Relaxed point defects in GeCu2S3 (Cc)

Each is one defect in a periodic cell, named by the atoms that it adds and removes. Nearby atoms may have rearranged, and its site needn't be the most stable one. Unless it was free, the lattice is the bulk crystal's, which may come from another functional.

One S vacancy (Cu16Ge8S23, charge -2), loosely relaxed in r2SCAN:
47
Lattice="-5.2708 5.6058 6.1266 -5.2708 -5.6058 6.1266 7.5739 5.6058 6.0374" pbc="T T T"
Ge -0.977 -0.864 3.13
S -2.056 1.01 3.698
S 1.147 2.824 3.888
Cu -5.204 2.842 6.126
Cu 1.042 2.775 6.143
Cu -2.058 4.585 6.081
Cu 4.32 4.642 6.095
Ge -5.197 -4.616 6.208
Ge -2.286 0.563 6.252
S -3.062 2.704 6.836
S 3.263 2.787 6.834
S 6.521 4.681 6.81
S -0.023 0.934 6.86
S 0.093 4.691 6.867
Ge -3.04 -1.064 8.904
Cu 0.049 0.884 9.14
Cu -3.129 2.778 9.1
Cu 3.261 2.794 9.099
Cu 3.344 6.579 9.054
Cu -6.216 -2.736 9.189
Cu -6.318 1.007 9.217
Ge 0.136 4.629 9.207
Cu -3.131 6.587 9.181
S 2.298 4.712 9.791
S -7.318 -0.907 9.91
S 2.246 0.933 9.902
S -0.941 2.812 9.883
S -7.392 2.908 9.865
S -4.123 4.658 9.906
S -0.942 6.566 9.93
S 2.292 8.424 9.865
S -0.957 -0.955 9.958
S -4.149 0.923 9.983
Cu -7.048 2.366 11.953
Cu 1.866 4.692 11.976
Ge -4.04 1.008 12.247
Cu -0.878 2.873 12.158
Cu -4.187 4.754 12.211
Ge -0.862 6.63 12.299
S -1.912 0.983 12.903
S 1.3 2.816 12.937
S 1.29 6.599 12.927
S -8.344 0.916 12.996
S -5.131 2.819 12.985
S -1.989 4.698 12.965
Cu -5.174 2.848 15.277
Ge -1.878 4.622 15.335

One Ge vacancy (Cu16Ge7S24, charge -4), loosely relaxed in r2SCAN:
47
Lattice="-5.2708 5.6058 6.1266 -5.2708 -5.6058 6.1266 7.5739 5.6058 6.0374" pbc="T T T"
Ge -1.015 -1.028 2.988
S -2.093 0.93 3.82
S 1.079 2.793 3.787
Cu 1.134 2.811 6.052
Cu 4.385 4.68 6.107
Cu -2.095 4.778 6.093
Ge -2.073 0.973 6.177
S 0.081 0.947 6.815
S 3.316 2.794 6.794
S -3.103 2.859 6.807
S 6.526 4.783 6.841
S -3.15 -1.017 6.872
S 0.097 4.654 6.869
Cu -6.37 -2.813 9.002
Cu 0.13 0.921 9.113
Cu 3.306 2.726 9.095
Cu -3.109 2.796 9.094
Cu -3.139 6.541 9.081
Cu 3.293 6.553 9.082
Ge -3.061 -1.037 9.227
Cu -6.368 0.947 9.16
Ge 0.179 4.611 9.234
Cu 0.112 8.389 9.162
S 2.315 4.651 9.848
S -7.362 -0.963 9.898
S -0.932 -0.939 9.89
S -4.158 0.922 9.932
S 2.247 0.906 9.925
S -0.937 2.812 9.871
S -4.164 4.648 9.887
S -0.978 6.524 9.943
S 2.296 8.45 9.867
S -7.371 2.822 9.982
Cu -0.804 2.871 12.215
Cu 2.206 4.537 12.202
Cu -4.165 4.692 12.17
Cu 2.25 8.508 12.19
Ge -4.051 0.997 12.323
Cu -7.349 2.711 12.289
Ge -0.826 6.581 12.302
S 1.294 2.629 12.836
S -1.911 0.999 12.897
S -1.984 4.674 12.933
S 1.314 6.55 12.9
S -8.413 0.932 13
S -5.137 2.814 12.988
Ge -1.955 4.749 15.344

One Ge vacancy (Cu16Ge7S24, charge -2, atomic moments summing to 1.7 μB), relaxed in r2SCAN:
47
Lattice="-5.2708 5.6058 6.1266 -5.2708 -5.6058 6.1266 7.5739 5.6058 6.0374" pbc="T T T"
Ge -1.005 -1.018 2.986
S -2.105 0.923 3.834
S 1.12 2.784 3.766
Cu 1.143 2.797 6.04
Cu 4.399 4.653 6.099
Cu -2.138 4.766 6.109
Ge -2.043 0.969 6.172
S 0.096 0.942 6.818
S -3.117 2.808 6.828
S 3.311 2.784 6.793
S 6.536 4.78 6.844
S -3.164 -0.966 6.876
S 0.076 4.659 6.853
Cu -3.112 6.516 9.049
Cu -6.321 -2.747 9.088
Cu 0.135 0.918 9.11
Cu 3.315 2.731 9.079
Cu -3.101 2.799 9.114
Cu 3.291 6.548 9.081
Cu 0.133 8.403 9.133
Ge -3.042 -1.004 9.233
Cu -6.381 0.955 9.157
Ge 0.173 4.61 9.23
S 2.307 4.642 9.841
S -7.379 -0.938 9.922
S -0.918 -0.946 9.887
S -4.173 0.926 9.935
S 2.249 0.925 9.925
S -0.93 2.796 9.872
S -4.155 4.649 9.895
S -0.965 6.534 9.923
S 2.292 8.437 9.874
S -7.37 2.831 9.966
Cu -0.785 2.844 12.179
Cu 2.172 4.556 12.173
Cu -4.158 4.666 12.183
Cu 2.248 8.49 12.188
Ge -4.05 0.984 12.307
Cu -7.346 2.737 12.26
Ge -0.858 6.565 12.296
S -1.913 0.965 12.904
S 1.29 2.695 12.932
S 1.278 6.553 12.903
S -8.419 0.975 12.968
S -5.165 2.793 12.968
S -1.981 4.639 12.952
Ge -1.983 4.739 15.359

One Ge vacancy (Cu16Ge7S24, charge -3, atomic moments summing to 0.8 μB), loosely relaxed in r2SCAN:
47
Lattice="-5.2708 5.6058 6.1266 -5.2708 -5.6058 6.1266 7.5739 5.6058 6.0374" pbc="T T T"
Ge -1.007 -1.028 2.989
S -2.084 0.936 3.807
S 1.068 2.807 3.784
Cu 1.128 2.819 6.054
Cu 4.39 4.668 6.108
Cu -2.135 4.792 6.1
Ge -2.047 0.979 6.155
S 0.091 0.946 6.817
S -3.105 2.826 6.827
S 3.303 2.795 6.799
S 6.534 4.76 6.843
S -3.155 -0.971 6.878
S 0.063 4.674 6.853
Cu -6.356 -2.782 8.954
Cu 0.134 0.921 9.113
Cu 3.296 2.727 9.096
Cu -3.093 2.803 9.114
Cu -3.126 6.54 9.121
Cu 3.301 6.548 9.082
Cu 0.125 8.401 9.15
Ge -3.055 -1.024 9.238
Cu -6.376 0.951 9.162
Ge 0.176 4.614 9.227
S 2.306 4.653 9.843
S -7.367 -0.965 9.9
S -0.928 -0.939 9.891
S -4.168 0.929 9.927
S 2.254 0.899 9.927
S -0.922 2.806 9.882
S -4.163 4.647 9.908
S -0.97 6.534 9.934
S 2.293 8.439 9.869
S -7.382 2.829 9.972
Cu -0.791 2.858 12.215
Cu 2.217 4.538 12.199
Cu -4.168 4.668 12.194
Cu 2.26 8.479 12.189
Ge -4.05 0.989 12.306
Cu -7.343 2.724 12.274
Ge -0.854 6.582 12.301
S 1.333 2.611 12.808
S -1.912 0.984 12.901
S -1.981 4.66 12.938
S 1.281 6.541 12.897
S -8.403 0.972 13.032
S -5.163 2.793 12.981
Ge -1.961 4.737 15.347

One Ge vacancy (Cu16Ge7S24, charge -1, atomic moments summing to 0.8 μB), loosely relaxed in r2SCAN:
47
Lattice="-5.2708 5.6058 6.1266 -5.2708 -5.6058 6.1266 7.5739 5.6058 6.0374" pbc="T T T"
Ge -1.007 -1.016 2.994
S -2.104 0.925 3.841
S 1.113 2.778 3.757
Cu 1.154 2.79 6.029
Cu 4.402 4.646 6.087
Cu -2.145 4.778 6.108
Ge -2.044 0.97 6.18
S 0.102 0.942 6.824
S -3.119 2.812 6.841
S 3.307 2.793 6.796
S 6.534 4.77 6.849
S -3.16 -0.973 6.88
S 0.068 4.651 6.85
Cu -6.316 -2.738 9.075
Cu 0.14 0.925 9.111
Cu 3.317 2.738 9.069
Cu -3.088 2.804 9.122
Cu -3.113 6.517 9.051
Cu 3.297 6.55 9.078
Ge -3.038 -0.998 9.233
Cu -6.382 0.96 9.153
Ge 0.172 4.614 9.227
S 2.308 4.647 9.847
S -7.372 -0.934 9.93
S -0.91 -0.947 9.887
S -4.176 0.93 9.938
S 2.254 0.939 9.931
S -0.924 2.791 9.886
S -4.149 4.652 9.895
S -0.968 6.543 9.916
S 2.293 8.434 9.877
S -7.378 2.826 9.969
Cu -0.792 2.842 12.182
Cu 2.178 4.556 12.17
Cu -4.164 4.662 12.178
Cu 2.258 8.485 12.182
Ge -4.053 0.98 12.306
Cu -7.34 2.7 12.25
Ge -0.865 6.563 12.294
S -1.914 0.956 12.908
S 1.286 2.701 12.924
S 1.273 6.553 12.903
S -8.448 0.971 12.967
S -5.172 2.794 12.965
S -1.993 4.637 12.962
Cu -5.125 2.803 15.246
Ge -1.981 4.741 15.366

One interstitial S atom (Cu16Ge8S25, charge -2), loosely relaxed in r2SCAN:
49
Lattice="-5.2708 5.6058 6.1266 -5.2708 -5.6058 6.1266 7.5739 5.6058 6.0374" pbc="T T T"
Cu -0.963 2.667 2.991
Ge -1.011 -0.895 3.115
S 1.187 2.727 3.748
S -2.059 0.917 3.89
Cu -1.798 5.03 5.571
Cu 1.117 2.751 6.048
Cu -5.115 2.895 6.064
Cu 4.332 4.645 6.08
Ge -5.165 -4.659 6.166
Cu -5.181 -0.999 6.201
S -2.877 3.204 6.435
Ge -2.188 1.033 6.713
S -3.004 -1.19 6.766
S 3.318 2.756 6.79
S 6.524 4.664 6.779
S 0.061 0.96 6.917
S 0.253 4.588 7.23
S -3.323 1.212 8.678
Cu -2.784 3.435 8.701
Cu -6.486 0.989 8.943
Cu 3.347 2.766 9.059
Cu -3.068 6.475 9.08
Cu 3.401 6.54 9.102
Ge -3.072 -0.963 9.168
Cu 0.117 0.901 9.211
Cu 0.07 8.38 9.203
Ge 0.37 4.577 9.442
S -7.437 -1.021 9.469
S -7.324 2.835 9.821
S 2.256 8.372 9.816
S -0.93 -0.978 9.925
S 2.297 0.902 9.856
S -0.88 2.847 9.935
S -4.158 4.681 9.914
S -0.903 6.489 9.946
S 2.502 4.649 9.96
S -5.075 0.228 10.685
Cu -7.171 2.699 12.069
Cu -0.922 2.795 12.194
Cu -4.242 4.712 12.194
Ge -0.786 6.597 12.259
Ge -4.122 0.935 12.514
S -2.039 4.674 12.815
S 1.399 6.583 12.767
S -8.278 0.913 12.89
S -1.936 0.934 12.939
S 1.288 2.738 12.865
S -5.139 2.828 13.068
Ge -2.003 4.552 15.151

One interstitial Ge atom (Cu16Ge9S24, charge +2), loosely relaxed in r2SCAN:
49
Lattice="-5.2708 5.6058 6.1266 -5.2708 -5.6058 6.1266 7.5739 5.6058 6.0374" pbc="T T T"
Ge -1.035 -1.009 3.087
S -2.084 0.92 3.811
S 1.087 2.848 3.757
Cu -2.33 4.609 5.878
Cu 1.206 2.8 6.017
Cu 4.331 4.66 6.041
Cu -5.267 -0.933 6.122
Ge -1.95 0.89 6.151
S 0.158 0.965 6.793
S -3.188 2.653 6.789
S 3.328 2.803 6.826
S 6.503 4.654 6.788
S -3.104 -0.97 6.882
S 0.225 4.644 6.853
Ge -2.267 4.627 8.247
Cu -6.328 -2.858 9.103
Cu 0.094 0.89 9.067
Cu 3.341 2.758 9.084
Cu 3.326 6.526 9.078
Ge -3.001 -0.999 9.233
Cu -6.349 0.94 9.154
Cu -3.08 2.599 9.246
Ge 0.287 4.611 9.279
Cu -3.089 6.647 9.265
S -7.341 -0.972 9.814
S 2.29 8.387 9.832
S -0.89 -0.953 9.882
S 2.254 0.915 9.851
S -0.844 2.736 9.931
S -7.35 2.788 9.917
S 2.397 4.64 9.884
S -4.206 0.839 9.974
S -4.177 4.623 9.964
S -0.85 6.591 10.014
Cu 2.209 8.417 12.076
Ge 2.263 0.999 12.185
Cu -7.279 2.835 12.179
Cu -0.912 2.825 12.184
Ge -4.013 0.975 12.32
Cu -4.149 4.648 12.284
Ge -0.827 6.608 12.348
S -1.89 0.95 12.93
S -8.423 1.015 12.874
S 1.253 2.818 12.886
S 1.308 6.54 12.923
S -5.152 2.762 12.964
S -1.974 4.675 12.951
Cu -5.137 2.812 15.241
Ge -1.915 4.594 15.285

One interstitial Ge atom (Cu16Ge9S24, charge +1, atomic moments summing to 0.8 μB), loosely relaxed in r2SCAN:
49
Lattice="-5.2708 5.6058 6.1266 -5.2708 -5.6058 6.1266 7.5739 5.6058 6.0374" pbc="T T T"
Ge -1.015 -1.014 3.11
S 1.115 2.805 3.648
S -2.086 0.92 3.806
Cu -2.089 4.696 5.83
Cu 1.242 2.688 5.91
Cu 4.309 4.639 6.043
Cu -2.048 -2.765 6.084
Ge -1.959 0.918 6.146
Cu -5.292 -0.941 6.213
S 0.174 4.589 6.439
S -3.14 2.729 6.737
S 0.146 0.946 6.817
S 6.486 4.654 6.803
S -3.114 -0.939 6.891
S 3.273 2.826 6.9
Ge -2.01 4.676 8.208
Cu -6.336 -2.856 9.106
Cu 0.067 0.93 9.098
Cu -2.995 2.678 9.124
Cu 3.293 6.51 9.102
Ge -2.995 -0.996 9.228
Cu -6.322 0.949 9.17
Cu 3.318 2.778 9.157
Ge 0.289 4.611 9.324
Cu -3.039 6.564 9.327
S -7.361 -0.961 9.752
S -0.891 -0.963 9.886
S -4.148 0.917 9.866
S 2.24 0.914 9.865
S -7.348 2.787 9.939
S 2.278 8.385 9.851
S -4.164 4.62 9.952
S 2.403 4.646 9.99
S -0.878 2.717 10.05
S -0.88 6.638 10.154
Cu 2.228 8.428 12.104
Ge -4.076 0.939 12.216
Ge 2.258 0.987 12.194
Cu -0.984 2.784 12.298
Cu -4.185 4.618 12.262
Ge -0.855 6.651 12.409
S -8.433 0.988 12.849
S 1.215 2.794 12.889
S 1.297 6.564 12.945
S -1.982 0.89 12.951
S -5.179 2.724 12.967
S -2.01 4.69 12.974
Cu -5.145 2.79 15.243
Ge -1.945 4.593 15.289

S in place of one Cu atom (Cu15Ge8S25, charge +1), loosely relaxed in r2SCAN:
48
Lattice="-5.2708 5.6058 6.1266 -5.2708 -5.6058 6.1266 7.5739 5.6058 6.0374" pbc="T T T"
Ge -0.948 -0.986 3.161
Cu -0.983 2.759 3.166
S 1.186 2.81 3.798
S -2.083 0.896 3.913
Cu -2.153 4.663 6.025
Cu -2.068 -2.773 6.098
Cu -5.238 2.788 6.094
Cu 1.116 2.831 6.056
Cu 4.349 4.651 6.089
Ge -5.222 -4.679 6.261
Ge -1.97 0.946 6.277
S 0.166 0.948 6.845
S 3.278 2.813 6.842
S 6.507 4.602 6.847
S 0.007 4.664 6.783
S -3.085 2.778 6.856
S -3.037 -0.926 6.991
Cu 3.389 6.671 9.043
Cu 0.111 0.924 9.126
Cu -3.078 2.803 9.133
Cu 3.344 2.819 9.11
Ge 0.046 4.642 9.115
Cu -3.115 6.531 9.127
Cu -6.288 0.949 9.178
Ge -2.966 -0.991 9.277
S 2.291 4.772 9.559
S -7.31 -0.946 9.881
S -0.85 -0.944 9.934
S -4.115 0.933 9.947
S 2.275 0.953 9.931
S -7.333 2.797 9.926
S -0.912 2.797 9.875
S -4.095 4.655 9.916
S -0.952 6.583 9.921
S 2.29 8.453 9.859
S 1.667 4.747 11.625
Cu -0.967 2.798 12.145
Cu -4.155 4.655 12.201
Ge -4.098 0.982 12.295
Ge -0.957 6.598 12.267
S -1.965 0.928 12.901
S 1.238 6.58 12.897
S -8.356 0.951 12.968
S -5.18 2.789 12.965
S -1.989 4.651 12.971
S 1.109 2.552 13.092
Cu -5.146 2.809 15.231
Ge -1.875 4.653 15.329

Cu in place of one S atom (Cu17Ge8S23, charge +1), loosely relaxed in r2SCAN:
48
Lattice="-5.2708 5.6058 6.1266 -5.2708 -5.6058 6.1266 7.5739 5.6058 6.0374" pbc="T T T"
Cu -1.036 2.677 2.995
Ge -0.973 -1.061 3.121
S -2.06 0.805 3.805
S 1.096 2.838 3.793
Cu -3.201 2.927 5.137
Cu -1.909 5.084 5.894
Cu 4.32 4.648 6.045
Cu -1.996 -2.74 6.101
Cu 1.145 2.773 6.07
Ge -5.224 -4.608 6.218
Ge -2.093 1.196 6.254
S 0.086 0.925 6.779
S 3.302 2.794 6.824
S 0.092 4.645 6.846
S 6.501 4.673 6.81
S -3.11 -0.889 6.893
Cu 0.093 0.87 9.051
Cu 3.336 2.806 9.102
Cu 3.345 6.446 9.069
Ge -3.018 -1.018 9.2
Cu -6.325 0.882 9.21
Ge 0.158 4.615 9.221
Cu -3.125 6.596 9.18
Cu 0.115 8.357 9.159
Cu -3.076 2.788 9.611
S -0.904 2.756 9.828
S -4.109 4.682 9.847
S 2.378 8.384 9.84
S -7.382 -1.058 9.889
S -0.893 -0.971 9.882
S -4.152 0.896 9.936
S 2.243 0.966 9.887
S 2.283 4.649 9.865
S -0.959 6.525 9.94
S -7.347 2.755 9.95
Cu 1.929 8.413 12.006
Cu -0.929 2.791 12.11
Cu -4.201 4.647 12.141
Cu 2.298 4.653 12.165
Ge -4.052 0.972 12.31
Ge -0.872 6.598 12.288
S -1.925 0.934 12.923
S 1.232 2.792 12.887
S -1.997 4.663 12.901
S 1.267 6.513 12.947
S -8.383 1.022 13.019
S -5.131 2.786 13.007
Ge -1.958 4.701 15.229

Cu in place of one S atom (Cu17Ge8S23, charge -1), loosely relaxed in r2SCAN:
48
Lattice="-5.2708 5.6058 6.1266 -5.2708 -5.6058 6.1266 7.5739 5.6058 6.0374" pbc="T T T"
Ge -0.968 -0.865 3.135
S -2.048 1.053 3.671
S 1.091 2.743 3.993
Ge -2.207 0.774 6.1
Cu -5.218 2.865 6.115
Cu -2.045 4.644 6.082
Cu 4.329 4.657 6.08
Ge -5.203 -4.607 6.209
Cu 1.055 2.765 6.24
Cu -3.221 -1.184 6.753
S -3.063 2.764 6.82
S 3.283 2.799 6.843
S 6.513 4.696 6.816
S -0.022 0.906 6.858
S 0.1 4.698 6.876
Cu 3.339 6.59 9.048
Ge -3.075 -1.22 9.064
Cu 0.018 0.885 9.149
Cu -3.116 2.745 9.095
Cu 3.256 2.786 9.096
Cu -6.211 -2.688 9.156
Cu -6.313 1.046 9.231
Ge 0.147 4.647 9.211
Cu -3.142 6.567 9.21
S 2.311 4.719 9.787
S -0.968 -0.987 9.935
S -7.315 -0.878 9.919
S -4.125 0.866 9.948
S 2.225 0.934 9.903
S -0.933 2.828 9.877
S -7.408 2.928 9.905
S -4.114 4.623 9.896
S -0.944 6.57 9.935
S 2.296 8.435 9.862
Cu -7.103 2.438 12.011
Cu 1.958 4.734 11.99
Cu -0.859 2.891 12.146
Ge -4.013 0.989 12.237
Cu -4.168 4.738 12.193
Ge -0.86 6.632 12.3
S -1.888 0.998 12.898
S 1.325 2.856 12.92
S 1.291 6.625 12.941
S -8.361 0.934 13.029
S -5.113 2.799 12.958
S -1.985 4.704 12.968
Cu -5.152 2.831 15.248
Ge -1.876 4.635 15.335

Cu in place of one S atom (Cu17Ge8S23, charge -3), loosely relaxed in r2SCAN:
48
Lattice="-5.2708 5.6058 6.1266 -5.2708 -5.6058 6.1266 7.5739 5.6058 6.0374" pbc="T T T"
Ge -1.015 -0.868 3.142
S -2.068 1.069 3.679
S 1.08 2.745 3.973
Ge -2.198 0.822 6.136
Cu 4.318 4.53 6.076
Cu -1.967 4.697 6.057
Ge -5.264 -4.583 6.178
Cu 1.242 2.671 6.23
Cu -5.157 2.895 6.21
Cu -3.287 -1.122 6.731
S 3.449 2.597 6.823
S 0.195 4.616 6.782
S 6.498 4.688 6.825
S -0.004 0.918 6.853
S -2.97 2.841 6.854
S -5.949 1.07 7.248
Ge -3.079 -1.224 9.038
Cu 3.179 2.788 9.043
Cu -6.226 -2.688 9.126
Cu -0.036 0.929 9.143
Cu -3.122 2.724 9.132
Ge 0.044 4.745 9.096
Cu -3.299 6.542 9.133
Cu 3.296 6.598 9.081
S -1.069 6.624 9.439
Cu -6.367 1.112 9.477
S 2.205 4.723 9.776
S -0.981 -0.975 9.921
S -7.37 -0.894 9.914
S 2.17 0.925 9.889
S -0.943 2.89 9.898
S -4.158 4.611 9.896
S -4.113 0.851 10.009
S -7.509 2.985 9.992
S 2.23 8.402 9.971
Cu 1.92 4.901 11.989
Cu -7.135 2.473 12.08
Cu -0.878 2.884 12.196
Cu -4.162 4.756 12.197
Ge -0.499 6.389 12.154
Ge -3.951 0.962 12.27
S -1.834 0.936 12.929
S -5.078 2.792 12.879
S 1.341 2.926 12.883
S -8.422 0.915 12.972
S -2.043 4.637 13.112
Cu -5.137 2.887 15.17
Ge -1.951 4.586 15.349

Cu in place of one Ge atom (Cu17Ge7S24, charge -3), relaxed in r2SCAN:
48
Lattice="-5.2708 5.6058 6.1266 -5.2708 -5.6058 6.1266 7.5739 5.6058 6.0374" pbc="T T T"
Ge -1.021 -1.021 3.007
S -2.097 0.932 3.804
S 1.087 2.795 3.776
Cu 1.127 2.814 6.043
Cu -2.07 4.732 6.119
Cu 4.333 4.659 6.068
Cu -5.201 -4.665 6.202
Ge -2.061 0.974 6.165
S 0.079 0.959 6.814
S -3.099 2.839 6.823
S 3.298 2.778 6.789
S 6.486 4.7 6.815
S -3.145 -0.996 6.863
S 0.105 4.659 6.879
Cu -6.359 -2.79 9.078
Cu 0.106 0.922 9.113
Cu 3.313 2.74 9.081
Cu -3.113 2.803 9.11
Cu -3.122 6.538 9.121
Cu 3.292 6.551 9.079
Ge -3.066 -1.019 9.225
Cu -6.369 0.944 9.163
Ge 0.186 4.607 9.242
Cu 0.115 8.395 9.152
S 2.323 4.648 9.848
S -7.369 -0.942 9.927
S -0.933 -0.943 9.874
S -4.168 0.93 9.929
S 2.242 0.919 9.916
S -0.94 2.808 9.873
S -4.168 4.657 9.878
S -0.951 6.526 9.942
S 2.293 8.443 9.86
S -7.376 2.819 9.964
Cu -0.879 2.852 12.192
Cu 2.243 4.612 12.168
Cu -4.182 4.706 12.161
Cu 2.297 8.46 12.163
Ge -4.061 0.995 12.313
Cu -7.314 2.768 12.253
Ge -0.842 6.575 12.297
S -1.922 0.97 12.899
S 1.232 2.764 12.887
S -2.005 4.678 12.929
S 1.29 6.561 12.905
S -8.328 0.951 13.012
S -5.128 2.819 12.984
Ge -1.942 4.724 15.338

Cu in place of one Ge atom (Cu17Ge7S24, charge -1), loosely relaxed in r2SCAN:
48
Lattice="-5.2708 5.6058 6.1266 -5.2708 -5.6058 6.1266 7.5739 5.6058 6.0374" pbc="T T T"
Ge -1.007 -1.007 3.037
S 1.1 2.77 3.747
S -2.093 0.941 3.833
Cu 1.141 2.774 6.013
Cu -5.273 2.848 6.131
Cu -2.085 4.744 6.112
Cu 4.34 4.665 6.064
Cu -5.249 -4.598 6.161
Ge -2.05 0.974 6.19
S 0.099 0.937 6.825
S 3.291 2.795 6.779
S 6.488 4.695 6.841
S -3.16 -0.981 6.878
S -3.099 2.83 6.852
S 0.098 4.633 6.856
Cu 3.326 2.772 9.043
Cu -6.331 -2.756 9.108
Cu 0.123 0.925 9.111
Cu -6.371 0.959 9.149
Cu -3.078 2.803 9.132
Cu -3.114 6.515 9.095
Cu 3.301 6.554 9.086
Ge -3.052 -1.01 9.23
Ge 0.178 4.608 9.226
S 2.313 4.657 9.843
S -7.362 -0.923 9.937
S -0.92 -0.948 9.879
S -4.172 0.932 9.928
S 2.271 0.95 9.911
S -0.917 2.788 9.904
S -4.149 4.652 9.899
S -0.954 6.539 9.914
S 2.288 8.434 9.876
S -7.384 2.826 9.958
Cu 2.237 4.6 12.138
Cu -7.332 2.731 12.232
Cu -0.897 2.857 12.191
Cu -4.179 4.662 12.178
Ge -4.063 0.974 12.3
Ge -0.854 6.582 12.287
S -1.929 0.965 12.917
S 1.212 2.791 12.919
S 1.274 6.557 12.901
S -8.382 0.943 12.98
S -5.166 2.789 12.965
S -2.013 4.683 12.972
Cu -5.135 2.8 15.247
Ge -1.942 4.706 15.354

Cu in place of one Ge atom (Cu17Ge7S24, charge -2, atomic moments summing to 0.9 μB), loosely relaxed in r2SCAN:
48
Lattice="-5.2708 5.6058 6.1266 -5.2708 -5.6058 6.1266 7.5739 5.6058 6.0374" pbc="T T T"
Ge -1.008 -1.015 3.029
S -2.095 0.936 3.822
S 1.094 2.784 3.761
Cu 1.13 2.793 6.03
Cu -2.084 4.741 6.123
Cu 4.342 4.66 6.065
Cu -5.24 -4.616 6.164
Ge -2.051 0.973 6.179
S 0.091 0.944 6.82
S -3.099 2.828 6.838
S 3.294 2.786 6.777
S 6.491 4.693 6.834
S -3.152 -0.982 6.874
S 0.098 4.65 6.864
Cu -6.342 -2.768 9.1
Cu 0.113 0.924 9.112
Cu -3.095 2.802 9.122
Cu 3.323 2.763 9.05
Cu -3.115 6.525 9.107
Cu 3.295 6.554 9.084
Cu 0.125 8.4 9.134
Ge -3.058 -1.015 9.229
Cu -6.37 0.953 9.157
Ge 0.184 4.608 9.232
S 2.319 4.652 9.843
S -7.365 -0.93 9.939
S -0.926 -0.946 9.876
S -4.169 0.93 9.93
S 2.265 0.933 9.898
S -0.927 2.799 9.892
S -4.155 4.654 9.893
S -0.954 6.529 9.926
S 2.29 8.441 9.867
S -7.382 2.825 9.961
Cu -7.326 2.749 12.243
Cu -0.895 2.856 12.193
Cu 2.248 4.602 12.15
Cu -4.18 4.675 12.175
Cu 2.298 8.452 12.167
Ge -4.06 0.981 12.305
Ge -0.847 6.581 12.291
S -1.925 0.963 12.909
S 1.22 2.785 12.91
S 1.281 6.554 12.904
S -8.371 0.952 12.993
S -5.153 2.795 12.972
S -2.008 4.686 12.953
Ge -1.935 4.709 15.343

Ge in place of one S atom (Cu16Ge9S23, charge -2), loosely relaxed in r2SCAN:
48
Lattice="-5.2708 5.6058 6.1266 -5.2708 -5.6058 6.1266 7.5739 5.6058 6.0374" pbc="T T T"
Ge -0.984 -0.948 3.166
S -2.069 0.961 3.817
S 1.143 2.829 3.833
Cu -2.072 4.699 6.033
Cu -5.239 2.804 6.131
Cu 1.149 2.867 6.089
Cu 4.352 4.684 6.086
Ge -5.228 -4.622 6.23
Ge -2.063 0.88 6.282
Ge -3.241 -1.141 6.697
S 0.124 1.012 6.835
S -3.059 2.843 6.814
S 0.064 4.708 6.812
S 6.524 4.659 6.836
S 3.282 2.865 6.864
Ge -3.016 -1.02 9.071
Cu -6.285 0.916 9.127
Cu 0.063 0.919 9.119
Cu -3.124 2.781 9.091
Cu 3.315 2.793 9.141
Cu 3.315 6.53 9.121
Cu -3.148 6.557 9.149
Cu -6.255 -2.8 9.153
Ge 0.141 4.64 9.187
S -7.323 2.786 9.848
S -7.319 -0.941 9.877
S -0.912 -0.949 9.939
S 2.251 0.93 9.909
S -0.952 2.82 9.861
S -4.123 4.651 9.916
S 2.264 4.662 9.851
S -0.97 6.556 9.915
S 2.292 8.42 9.87
S -4.131 0.915 9.96
Cu -7.226 2.685 12.111
Cu -0.979 2.842 12.132
Cu 2.126 4.647 12.111
Cu -4.191 4.696 12.223
Ge -4.049 1.006 12.271
Ge -0.887 6.668 12.298
S 1.181 2.754 12.905
S 1.267 6.54 12.865
S -8.366 0.929 12.972
S -1.936 0.957 12.951
S -5.163 2.789 12.97
S -1.999 4.698 12.969
Cu -5.159 2.808 15.259
Ge -1.888 4.622 15.321

Ge in place of one Cu atom (Cu15Ge9S24, charge +3), loosely relaxed in r2SCAN:
48
Lattice="-5.2708 5.6058 6.1266 -5.2708 -5.6058 6.1266 7.5739 5.6058 6.0374" pbc="T T T"
Cu -1.023 2.771 3.026
Ge -0.968 -1.028 3.242
S -2.107 0.92 3.824
S 1.118 2.805 3.783
Cu 4.329 4.668 6.043
Ge -5.163 -4.545 6.138
Cu -2.051 -2.793 6.098
Cu 1.11 2.823 6.053
Cu -2.099 4.691 6.058
Ge -1.997 0.869 6.156
S 0.102 0.957 6.828
S 3.273 2.827 6.812
S 6.493 4.693 6.778
S -3.157 -0.963 6.898
S -3.093 2.813 6.857
S 0.062 4.673 6.857
Cu 0.06 0.938 9.114
Cu -3.111 2.806 9.134
Cu 3.318 2.813 9.081
Cu 3.289 6.49 9.077
Cu -3.147 6.55 9.132
Cu -6.313 0.948 9.193
Ge 0.144 4.6 9.208
Ge -3.039 -1.004 9.273
S 2.241 0.963 9.844
S 2.273 8.38 9.819
S -7.289 -0.959 9.895
S -0.906 -0.943 9.88
S -4.14 0.924 9.948
S -7.379 2.789 9.943
S -0.965 2.802 9.871
S 2.27 4.649 9.86
S -4.105 4.664 9.905
S -0.972 6.539 9.894
Cu -0.942 2.811 12.141
Ge 2.35 8.39 12.096
Cu 2.229 4.643 12.151
Cu -4.152 4.679 12.198
Ge -0.973 6.628 12.212
Ge -4.08 0.985 12.301
S -1.943 0.945 12.934
S 1.212 2.769 12.914
S 1.265 6.544 12.92
S -8.348 0.951 12.974
S -5.16 2.805 12.969
S -1.977 4.657 12.957
Cu -5.185 2.789 15.231
Ge -1.832 4.718 15.295
